Relaxed structures: amorphous Ni72N28

A learned potential made each cell by melting and quenching, and DFT then relaxed it at 0 K.

A cell of the glass, with its volume free (28 N and 72 Ni atoms), relaxed in r2SCAN:
100
Lattice="10.0238 0 0 0 10.0238 0 0 0 10.0238" pbc="T T T"
Ni 8.342 6.212 0.038
Ni 7.172 0.416 0.118
N 8.613 9.175 0.211
Ni 10 7.998 0.474
Ni 8.595 2.442 0.622
Ni 4.722 4.393 0.646
Ni 0.941 2.389 0.946
N 4.743 6.158 1.111
Ni 7.207 8.149 1.052
N 5.835 9.427 1.14
Ni 3.31 1.642 1.26
Ni 4.706 7.966 1.28
N 1.124 6.73 1.448
Ni 0.742 4.837 1.527
Ni 6.373 2.876 1.61
Ni 2.951 6.061 1.574
N 4.416 2.96 1.692
N 2.583 10.007 1.685
Ni 9.147 9.988 1.778
N 8.031 6.482 1.938
N 9.709 3.354 2.02
Ni 8.384 4.637 2.001
Ni 6.282 5.874 2.047
Ni 1.906 8.339 1.959
Ni 2.877 3.755 2.458
Ni 9.792 6.844 2.709
Ni 1.421 0.746 2.863
Ni 6.386 9.94 2.868
Ni 8.486 2.146 3.035
Ni 3.828 9.739 3.003
N 6.638 1.885 3.215
N 9.674 0.696 3.329
Ni 4.774 2.219 3.345
N 3.194 5.355 3.391
Ni 7.677 7.586 3.486
Ni 0.521 3.578 3.608
Ni 5.254 7.65 3.62
Ni 6.799 3.763 3.857
Ni 2.908 7.117 3.906
N 5.031 9.298 4.345
Ni 4.421 4.433 4.4
N 9.221 7.224 4.444
Ni 8.721 9.652 4.416
Ni 2.545 2.396 4.535
Ni 0.659 8.26 4.715
Ni 0.233 1.519 4.828
Ni 2.065 5.029 4.803
Ni 7.004 1.335 4.921
Ni 6.363 5.968 4.871
N 7.705 4.792 5.091
Ni 9.441 5.454 5.126
N 2.421 8.345 5.135
Ni 2.23 0.089 5.16
N 4.232 2.664 5.178
Ni 6.526 8.95 5.341
Ni 4.573 0.832 5.354
Ni 8.532 3.167 5.523
Ni 4.115 8.441 5.824
Ni 5.81 3.141 6.071
Ni 8.549 7.731 6.066
Ni 0.84 3.555 6.18
N 0.926 5.448 6.256
Ni 4.314 5.918 6.273
Ni 2.06 7.02 6.394
N 0.076 1.964 6.58
N 7.308 2.087 6.619
Ni 3.332 3.261 6.695
Ni 0.245 0.05 6.752
Ni 7.57 5.011 6.958
Ni 7.837 0.335 7.071
Ni 6.268 7.103 7.107
N 7.283 8.627 7.091
Ni 3.181 0.083 7.621
Ni 9.739 6.216 7.641
Ni 5.622 9.477 7.598
Ni 2.015 5.005 7.742
Ni 8.749 2.425 7.839
N 4.957 6.245 7.966
Ni 1.338 1.981 8.131
N 1.418 0.065 8.215
Ni 5.126 4.421 8.153
N 4.738 0.845 8.303
Ni 6.226 2.053 8.25
N 2.267 6.854 8.276
Ni 3.881 7.699 8.255
Ni 1.136 8.291 8.348
N 3.381 3.93 8.42
N 8.493 5.197 8.571
Ni 8.401 8.402 8.556
Ni 3.734 2.205 8.93
Ni 9.962 4.183 9.096
Ni 9.686 0.435 9.316
N 9.972 2.344 9.375
Ni 7.243 4.049 9.357
Ni 5.752 6.429 9.609
Ni 1.382 6.242 9.702
Ni 2.082 0.1 9.941
Ni 2.422 3.991 9.946
Ni 4.657 9.947 9.859
N 6.877 2.301 9.975

A cell of the glass, with its volume free (28 N and 72 Ni atoms), relaxed in r2SCAN:
100
Lattice="10.0556 0 0 0 10.0556 0 0 0 10.0556" pbc="T T T"
N 8.627 9.459 0.012
Ni 6.003 0.906 0.11
Ni 4.303 8.131 0.059
Ni 7.678 5.495 0.178
N 9.602 5.483 0.209
N 5.888 9.14 0.218
Ni 7.447 8.085 0.332
N 3.003 9.308 0.36
N 6.02 2.6 0.773
Ni 1.323 5.97 0.824
Ni 5.619 6.376 1.219
Ni 9.824 8.76 1.201
Ni 8.281 0.709 1.279
Ni 2.636 3.053 1.252
Ni 9.99 3.96 1.275
N 9.374 2.209 1.405
Ni 7.664 3.224 1.407
N 6.879 4.989 1.776
Ni 9.162 6.476 1.768
N 1.67 4.543 1.864
Ni 2.089 9.323 1.881
Ni 0.925 1.37 1.965
Ni 5.286 4.013 1.965
Ni 5.755 9.162 2.025
Ni 3.267 5.28 2.289
Ni 5.921 1.708 2.464
Ni 3.647 7.648 2.835
N 2.429 1.914 2.874
N 5.486 7.336 2.918
N 9.19 7.992 2.866
Ni 7.324 7.519 3.015
Ni 0.986 7.551 3.109
Ni 9.09 2.252 3.232
Ni 8.024 4.806 3.19
Ni 0.684 5.135 3.277
Ni 9.583 9.79 3.375
N 5.366 0.307 3.464
Ni 3.37 0.398 3.553
Ni 3.833 2.875 3.55
N 4.478 4.692 3.644
N 2.366 8.743 3.569
Ni 7.21 0.073 3.942
Ni 1.423 2.932 4.03
Ni 5.226 8.736 4.346
N 8.739 0.935 4.53
Ni 4.97 6.332 4.523
Ni 9.012 7.853 4.715
Ni 5.683 3.948 4.827
Ni 2.927 4.916 4.763
Ni 5.24 1.401 4.951
N 7.528 4.176 4.962
N 1.101 4.569 5.012
Ni 7.593 2.3 5.111
Ni 9.388 4.024 5.13
Ni 1.364 8.934 5.094
Ni 7.511 5.986 5.239
Ni 0.347 1.258 5.288
Ni 0.941 6.352 5.398
Ni 2.895 1.762 5.824
Ni 3.081 7.316 5.863
N 4.851 7.771 5.93
Ni 8.542 0.086 6.198
N 1.712 0.391 6.153
N 8.248 7.27 6.3
Ni 6.733 8.306 6.258
Ni 4.446 9.521 6.571
N 4.545 1.337 6.686
Ni 1.382 3.983 6.765
Ni 7.168 4.001 6.818
Ni 9.852 7.879 6.883
Ni 3.79 5.12 6.964
Ni 4.871 3.098 7.09
Ni 6.432 1.329 7.162
Ni 8.986 2.387 7.214
Ni 2.087 9.135 7.422
N 7.246 9.767 7.372
Ni 1.155 1.341 7.627
Ni 4.856 7.2 7.713
Ni 7.686 6.401 7.798
Ni 1.804 6.518 7.845
N 0.398 2.993 8.099
N 2.46 4.88 8.098
N 0.866 8.035 8.316
Ni 3.877 1.09 8.37
N 7.444 4.685 8.486
Ni 5.949 9.189 8.479
Ni 9.279 4.317 8.746
Ni 5.662 5.095 8.676
Ni 8.054 0.618 8.766
Ni 2.28 3.182 8.836
Ni 0.046 9.584 8.938
Ni 6.997 2.94 9.049
Ni 9.7 6.999 9.294
N 4.843 6.504 9.471
Ni 3.389 5.395 9.636
Ni 9.954 2.088 9.675
Ni 4.638 3.118 9.729
Ni 2.036 0.632 9.885
N 3.219 2.005 9.877
Ni 1.842 8.066 9.872

A cell of the glass, with its volume free (28 N and 72 Ni atoms), relaxed in r2SCAN:
100
Lattice="10.0695 0 0 0 10.0695 0 0 0 10.0695" pbc="T T T"
Ni 2.272 2.452 0.073
Ni 8.217 4.294 0.217
Ni 8.176 1.61 0.304
N 1.671 4.156 0.338
Ni 0.674 5.654 0.255
Ni 5.961 0.364 0.419
N 4.254 5.962 0.394
Ni 2.755 6.983 0.61
Ni 7.946 6.978 0.559
Ni 1.776 9.184 0.683
Ni 6.135 2.909 0.836
Ni 0.171 3.242 1.088
Ni 3.358 4.375 1.118
Ni 8.552 9.359 1.174
Ni 4.15 1.581 1.293
Ni 0.117 7.561 1.48
N 4.6 3.223 1.862
Ni 6.391 8.295 1.903
Ni 4.034 9.282 1.98
Ni 4.61 6.426 2.123
Ni 1.838 1.096 2.19
Ni 9.189 5.544 2.179
Ni 9.497 1.218 2.359
Ni 8.034 3.16 2.464
N 2.229 9.317 2.464
Ni 6.994 0.606 2.668
N 9.697 3.917 2.726
Ni 6.91 5.987 3.027
N 5.542 9.356 3.023
N 8.754 9.754 3.019
Ni 2.5 7.566 3.131
Ni 3.301 2.826 3.172
Ni 8.464 7.931 3.159
Ni 0.495 9.202 3.18
Ni 5.656 2.724 3.346
Ni 0.768 2.885 3.644
N 7.258 2.081 3.717
N 5.228 6.055 3.76
N 8.631 6.262 3.908
N 2.065 1.697 4.05
Ni 0.393 6.79 4.094
Ni 5.097 7.862 4.094
Ni 3.499 5.32 4.202
Ni 2.611 9.959 4.239
Ni 5.107 0.38 4.353
Ni 9.194 4.602 4.408
N 4.275 3.538 4.639
N 2.098 6.477 4.585
Ni 8.701 2.29 4.776
Ni 5.723 4.648 4.958
Ni 8.78 9.647 5.014
Ni 2.591 3.04 5.382
Ni 7.478 6.446 5.404
N 7.637 8.278 5.398
Ni 0.818 1.076 5.512
Ni 2.93 7.885 5.619
Ni 5.061 2.454 5.917
N 1.968 9.625 5.996
N 9.081 1.081 6.079
Ni 6.121 8.885 6.123
N 5.438 0.65 6.159
Ni 0.608 8.363 6.181
Ni 7.211 1.253 6.282
Ni 0.297 3.542 6.287
Ni 2.206 5.578 6.271
Ni 4.917 6.542 6.319
Ni 7.707 3.968 6.413
Ni 3.643 0.211 6.482
N 6.463 5.419 6.57
N 2.006 3.847 6.898
Ni 8.371 8.146 7.036
N 3.298 6.922 7.207
N 9.171 4.272 7.422
N 9.943 7.315 7.503
Ni 2.293 2.16 7.634
Ni 5.483 4.298 7.598
Ni 8.966 0.615 7.836
Ni 1.494 9.917 7.779
Ni 4.337 8.348 7.85
Ni 5.679 0.425 7.958
Ni 6.657 6.618 8.072
Ni 1.65 7.13 8.22
Ni 9.16 5.87 8.355
Ni 7.001 2.479 8.485
Ni 1.865 4.435 8.601
Ni 3.885 5.973 8.634
Ni 9.41 3.023 8.661
Ni 4.442 2.38 8.896
N 2.02 0.994 9.075
Ni 9.767 8.417 9.088
Ni 7.264 8.948 9.124
N 5.74 3.537 9.211
N 5.258 9.266 9.249
Ni 3.608 0.147 9.427
N 7.612 5.737 9.4
N 8.752 0.001 9.56
Ni 0.355 0.881 9.866
Ni 5.933 5.236 10.041
Ni 5.221 7.618 10.028
N 1.13 7.507 10.056

A cell of the glass, with its volume free (28 N and 72 Ni atoms), relaxed in r2SCAN:
100
Lattice="10.1386 0 0 0 10.1386 0 0 0 10.1386" pbc="T T T"
Ni 3.493 0.247 0.068
Ni 5.986 4.48 0.13
N 4.162 4.655 0.051
Ni 1.219 9.042 0.095
Ni 0.425 3.814 0.181
Ni 8.66 6.196 0.326
Ni 6.216 9.725 0.316
Ni 4.012 2.799 0.378
Ni 6.275 7.083 0.409
N 0.234 5.598 0.454
Ni 1.045 1.413 0.695
Ni 8.125 3.75 0.91
N 2.857 8.921 0.883
N 9.865 8.547 1.009
Ni 1.862 5.761 1.318
Ni 4.373 5.76 1.511
N 6.269 8.438 1.618
Ni 4.44 8.603 1.671
Ni 4.767 1.089 2.014
Ni 9.784 4.994 2.148
Ni 7.131 1.96 2.225
N 3.784 2.623 2.2
Ni 7.03 5.505 2.235
Ni 9.971 9.948 2.168
Ni 2.348 9.963 2.316
N 8.404 0.709 2.433
Ni 0.422 7.608 2.351
N 1.171 1.285 2.462
Ni 9.628 2.322 2.536
Ni 1.896 3.115 2.57
N 7.173 3.74 2.565
Ni 6.899 9.816 2.609
Ni 5.319 3.525 2.746
N 3.009 5.59 2.724
Ni 6.002 7.523 3.19
N 0.315 3.815 3.388
Ni 3.569 7.134 3.51
N 7.317 6.473 3.707
Ni 1.297 5.379 3.834
Ni 4.372 9.491 3.923
Ni 3.603 2.138 3.965
Ni 9.058 6.499 4.027
N 0.654 7.104 4.078
Ni 3.572 4.694 4.177
Ni 8.519 0.898 4.26
Ni 0.971 1.088 4.261
Ni 7.426 3.249 4.332
Ni 5.928 1.305 4.363
Ni 0.07 8.791 4.516
N 3.28 8.308 4.852
Ni 9.932 3.122 5.02
Ni 6.909 9.131 4.957
N 2.544 1.32 5.191
N 8.661 9.441 5.157
Ni 6.906 6.632 5.436
N 5.387 10.087 5.409
Ni 5.218 3.506 5.531
Ni 1.906 7.233 5.472
Ni 2.255 9.637 5.564
N 3.624 4.375 5.96
N 6.925 3.425 6.12
Ni 4.706 8.337 6.059
Ni 4.098 1.119 6.155
Ni 9.702 0.295 6.328
N 0.09 4.338 6.372
Ni 8.317 4.575 6.384
Ni 7.939 2.006 6.519
Ni 1.918 5.006 6.467
Ni 4.681 5.758 6.465
Ni 8.479 8.292 6.65
Ni 1.617 1.625 6.657
Ni 9.916 6.185 6.685
N 8.089 6.418 6.804
Ni 6.217 0.197 6.993
N 1.373 6.757 7.349
Ni 3.534 3.302 7.394
N 4.861 7.242 7.632
Ni 0.758 8.473 7.603
Ni 3.02 7.392 7.672
Ni 0.657 3.453 7.825
Ni 6.319 3.547 7.861
Ni 6.693 6.88 7.91
N 9.334 9.432 7.941
Ni 2.723 9.93 8.013
Ni 4.648 1.428 8.457
Ni 7.96 0.305 8.589
Ni 0.315 0.605 8.601
Ni 4.9 8.856 8.586
N 6.108 0.354 8.826
Ni 2.344 1.999 8.948
Ni 8.753 2.632 8.861
Ni 4.665 5.926 8.954
Ni 1.037 6.388 9.135
N 0.462 2.298 9.293
Ni 2.605 4.516 9.296
N 7.252 3.457 9.431
N 7.659 7.223 9.416
Ni 9.061 8.401 9.548
Ni 6.445 1.934 9.998
Ni 3.13 7.42 10.088

A cell of the glass, with its volume free (28 N and 72 Ni atoms), relaxed in r2SCAN:
100
Lattice="10.0929 0 0 0 10.0929 0 0 0 10.0929" pbc="T T T"
N 1.988 1.537 0.299
N 8.56 10.005 0.321
N 6.933 2.894 0.381
Ni 3.667 2.063 0.509
N 2.415 4.994 0.556
Ni 7.397 8.673 0.631
Ni 6.252 6.486 0.749
Ni 1.476 8.278 0.715
Ni 5.342 0.234 0.838
Ni 8.722 5.629 0.809
Ni 3.714 6.377 0.907
Ni 7.65 1.305 0.957
Ni 0.806 2.895 1.002
Ni 5.684 2.874 1.696
Ni 1.42 0.64 1.826
Ni 1.27 5.868 1.789
Ni 9.466 9.216 1.753
Ni 3.084 3.983 1.889
N 2.514 7.461 1.952
N 9.73 5.153 2.186
Ni 3.304 9.108 2.165
Ni 5.626 8.298 2.294
Ni 7.852 7.092 2.485
N 0.419 2.066 2.598
N 6.124 6.537 2.597
N 4.885 9.971 2.578
Ni 3.939 1.447 2.875
N 4.384 3.321 3.001
Ni 5.245 5.042 2.977
Ni 6.424 0.858 3.068
Ni 1.149 8.157 3.14
Ni 9.045 1.247 3.235
Ni 9.784 3.687 3.207
N 9.251 8.07 3.208
Ni 3.109 6.474 3.431
Ni 1.837 2.551 3.678
Ni 9.715 6.112 3.709
Ni 7.758 9.04 3.732
Ni 2.244 0.098 4.128
N 7.72 0.672 4.333
Ni 5.95 7.08 4.322
Ni 5.457 2.753 4.354
Ni 4.887 9.484 4.4
Ni 3.506 4.228 4.503
N 1.252 8.876 4.867
Ni 7.73 2.34 5.091
N 2.694 5.762 5.077
Ni 9.664 8.162 5.129
Ni 1.178 4.799 5.157
N 1.865 1.584 5.295
Ni 0.141 2.381 5.372
Ni 6.3 4.799 5.396
Ni 8.83 4.59 5.475
N 9.083 6.373 5.454
Ni 1.974 7.395 5.595
Ni 3.687 1.269 5.723
N 6.184 3.016 6.001
Ni 4.138 6.312 6.02
Ni 7.636 9.988 6.005
N 6.011 6.492 6.058
Ni 1.144 0.016 6.249
N 4.895 10.034 6.164
N 8.858 3.027 6.432
Ni 5.706 8.353 6.449
Ni 2.153 3 6.51
Ni 7.797 7.162 6.477
Ni 3.421 9.043 6.726
Ni 4.648 3.633 6.834
Ni 5.842 1.361 6.917
Ni 0.018 6.392 6.957
Ni 9 1.462 7.418
N 7.459 8.813 7.42
Ni 9.339 8.941 7.447
Ni 7.306 3.488 7.457
Ni 2.172 5.319 7.538
Ni 10.029 3.834 7.628
Ni 5.828 5.678 7.711
N 0.286 0.329 7.827
N 3.154 3.707 7.828
Ni 1.682 8.13 8.219
Ni 3.64 1.982 8.268
Ni 8.198 5.592 8.517
N 1.013 6.485 8.481
Ni 4.137 7.232 8.585
N 3.355 8.854 8.554
Ni 4.918 9.832 8.621
Ni 6.628 7.778 8.69
Ni 7.476 0.07 8.753
Ni 1.078 1.783 8.751
Ni 5.909 1.953 9.289
N 0.199 3.31 9.364
Ni 3.699 4.525 9.382
Ni 9.747 7.326 9.441
N 5.071 5.885 9.487
Ni 0.831 5.027 9.597
Ni 0.046 9.802 9.566
Ni 2.683 0.005 9.689
Ni 8.522 3.354 9.698
Ni 6.206 4.368 9.715
N 7.914 6.904 9.785

A cell of the glass, with its volume free (28 N and 72 Ni atoms), relaxed in r2SCAN:
100
Lattice="10.0441 0 0 0 10.0441 0 0 0 10.0441" pbc="T T T"
Ni 5.986 6.582 0.139
Ni 3.728 1.947 0.194
N 6.884 8.287 0.172
Ni 1.839 9.83 0.237
Ni 8.545 7.505 0.306
Ni 6.287 1.532 0.466
Ni 1.207 2.051 0.45
N 1.246 4.01 0.556
Ni 3.162 6.198 0.683
Ni 0.933 7.65 0.88
Ni 9.65 9.862 1.28
Ni 9.706 3.638 1.45
Ni 4.624 0.033 1.498
Ni 7.018 3.815 1.468
Ni 2.767 3.935 1.5
N 6.736 5.68 1.573
Ni 7.232 9.253 1.658
N 1.243 0.569 1.794
Ni 5.012 5.227 2.018
Ni 8.474 5.635 2.032
N 2.264 7.188 2.004
N 6.448 2.205 2.138
Ni 8.132 1.594 2.224
Ni 4.76 2.808 2.336
Ni 2.361 9.117 2.393
Ni 2.573 1.579 2.606
Ni 9.051 7.826 2.711
Ni 0.928 6.198 2.783
N 4.147 8.987 2.839
N 9.857 4.719 2.982
Ni 3.846 7.155 3.032
N 3.139 3.313 3.24
Ni 0.194 1.15 3.271
Ni 6.468 6.636 3.291
N 7.356 8.285 3.327
Ni 1.323 3.73 3.404
Ni 8.497 3.779 3.706
Ni 5.753 9.209 3.673
N 4.838 5.728 3.847
Ni 6.312 1.666 3.905
Ni 8.204 9.8 3.882
Ni 0.719 8.868 4.134
Ni 5.915 4.249 4.223
N 9.927 7.162 4.233
Ni 3.3 4.852 4.597
Ni 3.53 9.025 4.625
Ni 3.916 2.463 4.678
N 7.205 3.152 4.907
Ni 0.043 5.409 4.917
Ni 1.981 0.935 4.977
Ni 8.148 7.178 4.982
N 0.206 1.276 5.102
Ni 8.49 1.812 5.086
N 1.994 8.316 5.343
N 5.253 9.329 5.483
Ni 0.642 2.955 5.614
Ni 5.293 6.13 5.662
Ni 6.786 0.129 5.912
Ni 0.408 7.579 6.037
Ni 9.511 9.93 6.068
Ni 6.032 2.509 6.221
Ni 4.279 0.6 6.253
Ni 8.221 3.949 6.293
Ni 2.981 7.087 6.252
N 6.808 7.108 6.321
N 3.565 5.39 6.44
N 4.192 2.378 6.472
N 10.041 4.466 6.49
Ni 1.842 4.781 6.776
Ni 2.073 9.375 6.783
Ni 5.395 8.23 6.906
Ni 8.029 8.258 7.143
Ni 2.517 2.047 7.228
Ni 4.309 3.912 7.436
Ni 9.377 5.939 7.393
Ni 8.139 1.509 7.672
Ni 6.784 5.843 7.653
N 8.855 9.797 7.794
Ni 0.002 3.32 8.018
Ni 5.89 0.81 8.202
Ni 4.247 6.155 8.164
Ni 0.345 0.673 8.381
Ni 6.652 3.343 8.49
N 5.556 4.791 8.538
Ni 0.258 8.06 8.517
N 1.706 9.366 8.545
Ni 3.499 0.143 8.553
N 1.361 2.225 8.604
N 8.387 3.077 8.836
Ni 2.702 7.866 8.938
Ni 2.339 3.726 9.08
N 9.433 6.52 9.126
Ni 7.816 9.611 9.315
Ni 8.497 4.856 9.426
Ni 5.255 8.748 9.447
N 4.236 7.219 9.643
N 4.854 0.607 9.719
Ni 0.815 5.561 9.72
Ni 8.759 1.832 10.04
Ni 4.717 4.135 9.98
